Relaxed structures: Pm-3m MgAg(100) on C2/m Hf2Te(001)

10 cells of MgAg(100) on 4 of Hf2Te(001), with [012] along [010]; the film is strained by +3.1% and +1.7% in the plane and −2.9% along its normal. The learned potential PET-MAD placed the film on the substrate, for up to three pairs of terminations. DFT then relaxed up to 6 Å on each side of the interface, with the rest of the substrate held and the rest of the film rigid, and the same atoms of each slab alone.

The interface (40 Ag, 64 Hf, 40 Mg and 32 Te atoms), relaxed in r2SCAN+rVV10:
176
Lattice="-7.4694 0 0 0 -15.1567 0 0 0 44.8" pbc="T T F"
Te -3.734 -13.094 7.008
Te 0 -13.094 7.008
Te -5.602 -5.516 7.008
Te -1.867 -5.516 7.008
Hf -5.604 -10.977 7.403
Hf -1.869 -10.977 7.403
Hf -3.737 -3.398 7.403
Hf -0.002 -3.398 7.403
Te -7.468 -8.817 7.689
Te -3.733 -8.817 7.689
Te -5.601 -1.238 7.689
Te -1.866 -1.238 7.689
Hf -5.602 -13.826 9.222
Hf -1.867 -13.826 9.222
Hf -3.735 -6.247 9.222
Hf 0 -6.247 9.222
Hf -3.736 -11.353 9.666
Hf -0.001 -11.353 9.666
Hf -5.603 -3.774 9.666
Hf -1.868 -3.774 9.666
Hf -5.602 -8.895 10.021
Hf -1.867 -8.895 10.021
Hf -3.734 -1.317 10.021
Hf 0 -1.317 10.021
Hf -3.735 -13.929 11.579
Hf 0 -13.929 11.579
Hf -5.602 -6.351 11.579
Hf -1.867 -6.351 11.579
Hf -5.602 -11.478 11.98
Hf -1.867 -11.478 11.98
Hf -3.735 -3.9 11.98
Hf 0 -3.9 11.98
Hf -3.735 -9.036 12.386
Hf 0 -9.036 12.386
Hf -5.602 -1.458 12.386
Hf -1.867 -1.458 12.386
Te -5.602 -13.997 13.84
Te -1.867 -13.997 13.84
Te -3.735 -6.419 13.84
Te 0 -6.419 13.84
Te -5.602 -9.675 14.528
Te -1.867 -9.675 14.528
Te -3.735 -2.097 14.528
Te 0 -2.097 14.528
Hf -3.735 -11.891 14.552
Hf 0 -11.891 14.552
Hf -5.602 -4.313 14.552
Hf -1.867 -4.313 14.552
Te -3.735 -13.209 17.123
Te 0 -13.209 17.123
Hf -5.602 -10.993 17.099
Hf -1.867 -10.993 17.099
Te -5.602 -5.63 17.123
Te -1.867 -5.63 17.123
Hf -3.735 -3.414 17.099
Hf 0 -3.414 17.099
Te -3.735 -8.887 17.811
Te 0 -8.887 17.811
Te -5.602 -1.308 17.811
Te -1.867 -1.308 17.811
Hf -5.602 -13.848 19.265
Hf -1.867 -13.848 19.265
Hf -3.735 -6.27 19.265
Hf 0 -6.27 19.265
Hf -3.735 -11.406 19.671
Hf 0 -11.406 19.671
Hf -5.602 -3.828 19.671
Hf -1.867 -3.828 19.671
Hf -5.602 -8.955 20.072
Hf -1.867 -8.955 20.072
Hf -3.735 -1.376 20.072
Hf 0 -1.376 20.072
Hf -3.755 -13.924 21.622
Hf -0.003 -13.93 21.628
Hf -5.596 -6.338 21.614
Hf -1.847 -6.337 21.628
Hf -5.609 -11.517 22.034
Hf -1.873 -11.511 22.049
Hf -7.443 -3.923 22.088
Hf -3.736 -3.947 22.092
Hf -7.434 -9.033 22.375
Hf -3.779 -9.028 22.387
Hf -1.852 -1.484 22.389
Hf -5.599 -1.44 22.407
Te -1.892 -14.079 23.882
Te -5.619 -13.949 23.912
Te -7.429 -6.437 23.887
Te -3.73 -6.449 23.869
Hf -3.628 -11.877 24.53
Te -1.871 -9.537 24.473
Hf -0.189 -11.904 24.557
Te -5.637 -9.773 24.555
Te -7.451 -2.107 24.57
Te -3.698 -2.114 24.554
Hf -5.542 -4.354 24.665
Hf -1.836 -4.407 24.689
Ag -0.727 -14.513 26.73
Ag -0.942 -6.832 26.749
Ag -3.769 -5.673 26.782
Ag -5.37 -8.328 26.943
Ag -5.413 -1.134 26.906
Ag -2.221 -10.605 26.983
Ag -7.225 -4.048 26.961
Ag -3.994 -13.082 27.073
Ag -2.478 -2.752 27.078
Ag -6.831 -11.83 27.185
Mg -0.124 -9.333 28.349
Mg -4.794 -3.492 28.345
Mg -4.593 -10.778 28.416
Mg -3.024 -7.947 28.355
Mg -6.157 -6.244 28.37
Mg -3.119 -0.289 28.367
Mg -6.127 -14.106 28.511
Mg -1.63 -12.621 28.535
Mg -1.769 -4.939 28.537
Mg -0.239 -1.744 28.451
Ag -2.332 -10.189 29.98
Ag -5.392 -8.587 29.989
Ag -0.871 -7.172 30.047
Ag -2.502 -2.577 30.003
Ag -5.359 -1.184 30.014
Ag -0.929 -14.768 30.126
Ag -3.927 -13.203 30.062
Ag -6.839 -11.681 30.053
Ag -3.942 -5.695 30.068
Ag -6.942 -4.092 30.056
Mg -6.146 -13.979 31.66
Mg -1.664 -12.463 31.66
Mg -4.652 -10.948 31.66
Mg -0.17 -9.432 31.66
Mg -3.158 -7.916 31.66
Mg -6.146 -6.401 31.66
Mg -1.664 -4.885 31.66
Mg -4.652 -3.369 31.66
Mg -0.17 -1.854 31.66
Mg -3.158 -0.338 31.66
Ag -0.917 -14.737 33.255
Ag -3.905 -13.221 33.255
Ag -6.893 -11.706 33.255
Ag -2.411 -10.19 33.255
Ag -5.399 -8.674 33.255
Ag -0.917 -7.159 33.255
Ag -3.905 -5.643 33.255
Ag -6.893 -4.127 33.255
Ag -2.411 -2.611 33.255
Ag -5.399 -1.096 33.255
Mg -6.145 -13.98 34.801
Mg -1.663 -12.464 34.801
Mg -4.651 -10.948 34.801
Mg -0.17 -9.433 34.801
Mg -3.157 -7.917 34.801
Mg -6.145 -6.401 34.801
Mg -1.663 -4.886 34.801
Mg -4.651 -3.37 34.801
Mg -0.17 -1.854 34.801
Mg -3.157 -0.339 34.801
Ag -0.916 -14.738 36.43
Ag -3.904 -13.222 36.43
Ag -6.892 -11.707 36.43
Ag -2.41 -10.191 36.43
Ag -5.398 -8.675 36.43
Ag -0.916 -7.159 36.43
Ag -3.904 -5.644 36.43
Ag -6.892 -4.128 36.43
Ag -2.41 -2.612 36.43
Ag -5.398 -1.097 36.43
Mg -6.146 -13.98 37.922
Mg -1.664 -12.464 37.922
Mg -4.652 -10.949 37.922
Mg -0.17 -9.433 37.922
Mg -3.158 -7.917 37.922
Mg -6.146 -6.402 37.922
Mg -1.664 -4.886 37.922
Mg -4.652 -3.37 37.922
Mg -0.17 -1.855 37.922
Mg -3.158 -0.339 37.922

The strained slab of Pm-3m MgAg(100) alone (40 Ag and 40 Mg atoms), relaxed in r2SCAN+rVV10:
80
Lattice="-7.4694 0 0 0 -15.1567 0 0 0 24" pbc="T T F"
Ag -0.901 -14.754 6.463
Ag -3.903 -13.221 6.463
Ag -6.88 -11.702 6.464
Ag -2.41 -10.198 6.462
Ag -5.383 -8.686 6.462
Ag -0.917 -7.146 6.46
Ag -3.885 -5.65 6.462
Ag -6.9 -4.136 6.462
Ag -2.398 -2.626 6.462
Ag -5.407 -1.094 6.463
Mg -6.14 -13.98 7.936
Mg -1.655 -12.473 7.926
Mg -4.644 -10.953 7.939
Mg -0.165 -9.429 7.925
Mg -3.148 -7.924 7.935
Mg -6.135 -6.407 7.926
Mg -1.659 -4.889 7.943
Mg -4.649 -3.375 7.924
Mg -0.165 -1.863 7.938
Mg -3.153 -0.345 7.924
Ag -0.914 -14.743 9.592
Ag -3.896 -13.227 9.593
Ag -6.891 -11.705 9.591
Ag -2.399 -10.2 9.593
Ag -5.395 -8.677 9.593
Ag -0.909 -7.161 9.595
Ag -3.901 -5.649 9.594
Ag -6.884 -4.136 9.594
Ag -2.41 -2.613 9.594
Ag -5.391 -1.102 9.592
Mg -6.139 -13.984 11.195
Mg -1.658 -12.468 11.195
Mg -4.646 -10.953 11.195
Mg -0.164 -9.437 11.195
Mg -3.152 -7.921 11.195
Mg -6.139 -6.406 11.195
Mg -1.658 -4.89 11.195
Mg -4.646 -3.374 11.195
Mg -0.164 -1.859 11.195
Mg -3.152 -0.343 11.195
Ag -0.911 -14.742 12.789
Ag -3.899 -13.226 12.789
Ag -6.886 -11.711 12.789
Ag -2.405 -10.195 12.789
Ag -5.393 -8.679 12.789
Ag -0.911 -7.164 12.789
Ag -3.899 -5.648 12.789
Ag -6.886 -4.132 12.789
Ag -2.405 -2.617 12.789
Ag -5.393 -1.101 12.789
Mg -6.139 -13.985 14.335
Mg -1.657 -12.469 14.335
Mg -4.645 -10.954 14.335
Mg -0.163 -9.438 14.335
Mg -3.151 -7.922 14.335
Mg -6.139 -6.407 14.335
Mg -1.657 -4.891 14.335
Mg -4.645 -3.375 14.335
Mg -0.163 -1.86 14.335
Mg -3.151 -0.344 14.335
Ag -0.91 -14.743 15.965
Ag -3.898 -13.227 15.965
Ag -6.886 -11.712 15.965
Ag -2.404 -10.196 15.965
Ag -5.392 -8.68 15.965
Ag -0.91 -7.165 15.965
Ag -3.898 -5.649 15.965
Ag -6.886 -4.133 15.965
Ag -2.404 -2.618 15.965
Ag -5.392 -1.102 15.965
Mg -6.139 -13.985 17.457
Mg -1.658 -12.47 17.457
Mg -4.645 -10.954 17.457
Mg -0.164 -9.438 17.457
Mg -3.151 -7.922 17.457
Mg -6.139 -6.407 17.457
Mg -1.658 -4.891 17.457
Mg -4.645 -3.375 17.457
Mg -0.164 -1.86 17.457
Mg -3.151 -0.344 17.457

The interface (40 Ag, 64 Hf, 40 Mg and 32 Te atoms), relaxed in r2SCAN+rVV10:
176
Lattice="-7.4694 0 0 0 -15.1567 0 0 0 44.8" pbc="T T F"
Te -3.734 -13.094 6.937
Te 0 -13.094 6.937
Te -5.602 -5.516 6.937
Te -1.867 -5.516 6.937
Hf -5.604 -10.977 7.333
Hf -1.869 -10.977 7.333
Hf -3.737 -3.398 7.333
Hf -0.002 -3.398 7.333
Te -7.468 -8.817 7.619
Te -3.733 -8.817 7.619
Te -5.601 -1.238 7.619
Te -1.866 -1.238 7.619
Hf -5.602 -13.826 9.152
Hf -1.867 -13.826 9.152
Hf -3.735 -6.247 9.152
Hf 0 -6.247 9.152
Hf -3.736 -11.353 9.596
Hf -0.001 -11.353 9.596
Hf -5.603 -3.774 9.596
Hf -1.868 -3.774 9.596
Hf -5.602 -8.895 9.95
Hf -1.867 -8.895 9.95
Hf -3.734 -1.317 9.95
Hf 0 -1.317 9.95
Hf -3.735 -13.929 11.508
Hf 0 -13.929 11.508
Hf -5.602 -6.351 11.508
Hf -1.867 -6.351 11.508
Hf -5.602 -11.478 11.91
Hf -1.867 -11.478 11.91
Hf -3.735 -3.9 11.91
Hf 0 -3.9 11.91
Hf -3.735 -9.036 12.316
Hf 0 -9.036 12.316
Hf -5.602 -1.458 12.316
Hf -1.867 -1.458 12.316
Te -5.602 -13.997 13.77
Te -1.867 -13.997 13.77
Te -3.735 -6.419 13.77
Te 0 -6.419 13.77
Hf -3.735 -11.891 14.482
Hf 0 -11.891 14.482
Te -5.602 -9.675 14.458
Te -1.867 -9.675 14.458
Hf -5.602 -4.313 14.482
Hf -1.867 -4.313 14.482
Te -3.735 -2.097 14.458
Te 0 -2.097 14.458
Hf -5.602 -10.993 17.028
Hf -1.867 -10.993 17.028
Hf -3.735 -3.414 17.028
Hf 0 -3.414 17.028
Te -3.735 -13.209 17.053
Te 0 -13.209 17.053
Te -5.602 -5.63 17.053
Te -1.867 -5.63 17.053
Te -3.735 -8.887 17.741
Te 0 -8.887 17.741
Te -5.602 -1.308 17.741
Te -1.867 -1.308 17.741
Hf -5.602 -13.848 19.195
Hf -1.867 -13.848 19.195
Hf -3.735 -6.27 19.195
Hf 0 -6.27 19.195
Hf -3.735 -11.406 19.601
Hf 0 -11.406 19.601
Hf -5.602 -3.828 19.601
Hf -1.867 -3.828 19.601
Hf -5.602 -8.955 20.002
Hf -1.867 -8.955 20.002
Hf -3.735 -1.376 20.002
Hf 0 -1.376 20.002
Hf -7.459 -13.931 21.558
Hf -3.695 -13.938 21.557
Hf -5.613 -6.353 21.562
Hf -1.897 -6.364 21.558
Hf -5.576 -11.512 21.967
Hf -1.865 -11.509 22.037
Hf -3.718 -3.979 21.977
Hf -0.035 -3.934 21.983
Hf -0.007 -9.057 22.34
Hf -3.705 -9.017 22.347
Hf -5.626 -1.496 22.302
Hf -1.871 -1.436 22.317
Te -5.544 -14.13 23.766
Te -0.062 -6.479 23.809
Te -1.829 -13.956 23.879
Te -3.774 -6.394 23.89
Hf -7.168 -11.941 24.43
Hf -5.795 -4.295 24.395
Te -3.759 -2.146 24.405
Hf -3.875 -11.915 24.456
Te -5.558 -9.56 24.538
Hf -1.836 -4.333 24.481
Te -0.068 -2.005 24.537
Te -1.79 -9.834 24.598
Mg -2.105 -14.114 26.919
Mg -1.952 -6.627 26.969
Mg -6.511 -0.604 27.02
Mg -5.245 -12.676 27.053
Mg -3.543 -9.695 27.075
Mg -6.41 -8.127 27.062
Mg -0.293 -3.723 27.088
Mg -0.624 -11.169 27.225
Mg -4.875 -5.172 27.159
Mg -3.423 -2.19 27.159
Ag -4.263 -14.989 28.546
Ag -7.346 -13.57 28.597
Ag -2.929 -12.008 28.566
Ag -1.205 -8.818 28.649
Ag -4.179 -7.446 28.638
Ag -2.61 -4.402 28.595
Ag -1.247 -1.293 28.623
Ag -5.779 -10.392 28.748
Ag -7.208 -5.977 28.696
Ag -5.698 -2.796 28.669
Mg -2.057 -14.217 30.231
Mg -5.055 -12.751 30.236
Mg -3.463 -9.699 30.243
Mg -4.949 -5.123 30.244
Mg -0.474 -3.599 30.245
Mg -0.568 -11.221 30.255
Mg -6.457 -8.158 30.293
Mg -2.008 -6.633 30.27
Mg -3.473 -2.109 30.255
Mg -6.478 -0.583 30.255
Ag -4.245 -14.988 31.839
Ag -7.232 -13.472 31.839
Ag -2.751 -11.956 31.839
Ag -5.739 -10.441 31.839
Ag -1.257 -8.925 31.839
Ag -4.245 -7.409 31.839
Ag -7.232 -5.894 31.839
Ag -2.751 -4.378 31.839
Ag -5.739 -2.862 31.839
Ag -1.257 -1.347 31.839
Mg -2.004 -14.23 33.434
Mg -4.992 -12.714 33.434
Mg -0.51 -11.199 33.434
Mg -3.498 -9.683 33.434
Mg -6.486 -8.167 33.434
Mg -2.004 -6.652 33.434
Mg -4.992 -5.136 33.434
Mg -0.51 -3.62 33.434
Mg -3.498 -2.105 33.434
Mg -6.486 -0.589 33.434
Ag -4.246 -14.986 34.998
Ag -7.233 -13.47 34.998
Ag -2.752 -11.955 34.998
Ag -5.74 -10.439 34.998
Ag -1.258 -8.924 34.998
Ag -4.246 -7.408 34.998
Ag -7.233 -5.892 34.998
Ag -2.752 -4.377 34.998
Ag -5.74 -2.861 34.998
Ag -1.258 -1.345 34.998
Mg -2.005 -14.231 36.621
Mg -4.992 -12.716 36.621
Mg -0.511 -11.2 36.621
Mg -3.498 -9.684 36.621
Mg -6.486 -8.168 36.621
Mg -2.005 -6.653 36.621
Mg -4.992 -5.137 36.621
Mg -0.511 -3.622 36.621
Mg -3.498 -2.106 36.621
Mg -6.486 -0.59 36.621
Ag -4.246 -14.989 38.077
Ag -7.234 -13.473 38.077
Ag -2.752 -11.957 38.077
Ag -5.74 -10.441 38.077
Ag -1.258 -8.926 38.077
Ag -4.246 -7.41 38.077
Ag -7.234 -5.894 38.077
Ag -2.752 -4.379 38.077
Ag -5.74 -2.863 38.077
Ag -1.258 -1.347 38.077

The strained slab of Pm-3m MgAg(100) alone (40 Ag and 40 Mg atoms), relaxed in r2SCAN+rVV10:
80
Lattice="-7.4694 0 0 0 -15.1567 0 0 0 24" pbc="T T F"
Mg -2.004 -14.216 6.42
Mg -4.992 -12.701 6.421
Mg -0.509 -11.185 6.42
Mg -3.496 -9.67 6.421
Mg -6.485 -8.153 6.419
Mg -2.005 -6.637 6.421
Mg -4.992 -5.123 6.421
Mg -0.508 -3.608 6.421
Mg -3.497 -2.091 6.419
Mg -6.486 -0.575 6.42
Ag -4.244 -14.975 7.943
Ag -7.234 -13.459 7.944
Ag -2.75 -11.944 7.944
Ag -5.738 -10.425 7.944
Ag -1.255 -8.91 7.944
Ag -4.245 -7.397 7.944
Ag -7.233 -5.882 7.945
Ag -2.751 -4.363 7.944
Ag -5.737 -2.848 7.944
Ag -1.257 -1.333 7.943
Mg -2.004 -14.217 9.612
Mg -4.992 -12.701 9.612
Mg -0.51 -11.185 9.612
Mg -3.497 -9.67 9.612
Mg -6.485 -8.154 9.613
Mg -2.004 -6.638 9.612
Mg -4.992 -5.122 9.612
Mg -0.509 -3.607 9.612
Mg -3.497 -2.091 9.613
Mg -6.486 -0.575 9.612
Ag -4.245 -14.974 11.224
Ag -7.232 -13.459 11.224
Ag -2.751 -11.943 11.224
Ag -5.739 -10.427 11.224
Ag -1.257 -8.912 11.224
Ag -4.245 -7.396 11.224
Ag -7.232 -5.88 11.224
Ag -2.751 -4.364 11.224
Ag -5.739 -2.849 11.224
Ag -1.257 -1.333 11.224
Mg -2.004 -14.216 12.818
Mg -4.992 -12.701 12.818
Mg -0.51 -11.185 12.818
Mg -3.498 -9.669 12.818
Mg -6.486 -8.154 12.818
Mg -2.004 -6.638 12.818
Mg -4.992 -5.122 12.818
Mg -0.51 -3.607 12.818
Mg -3.498 -2.091 12.818
Mg -6.486 -0.575 12.818
Ag -4.246 -14.973 14.383
Ag -7.233 -13.457 14.383
Ag -2.752 -11.941 14.383
Ag -5.74 -10.426 14.383
Ag -1.258 -8.91 14.383
Ag -4.246 -7.394 14.383
Ag -7.233 -5.878 14.383
Ag -2.752 -4.363 14.383
Ag -5.74 -2.847 14.383
Ag -1.258 -1.331 14.383
Mg -2.005 -14.218 16.005
Mg -4.992 -12.702 16.005
Mg -0.511 -11.186 16.005
Mg -3.498 -9.671 16.005
Mg -6.486 -8.155 16.005
Mg -2.005 -6.639 16.005
Mg -4.992 -5.124 16.005
Mg -0.511 -3.608 16.005
Mg -3.498 -2.092 16.005
Mg -6.486 -0.577 16.005
Ag -4.246 -14.975 17.461
Ag -7.234 -13.459 17.461
Ag -2.752 -11.944 17.461
Ag -5.74 -10.428 17.461
Ag -1.258 -8.912 17.461
Ag -4.246 -7.396 17.461
Ag -7.234 -5.881 17.461
Ag -2.752 -4.365 17.461
Ag -5.74 -2.849 17.461
Ag -1.258 -1.334 17.461
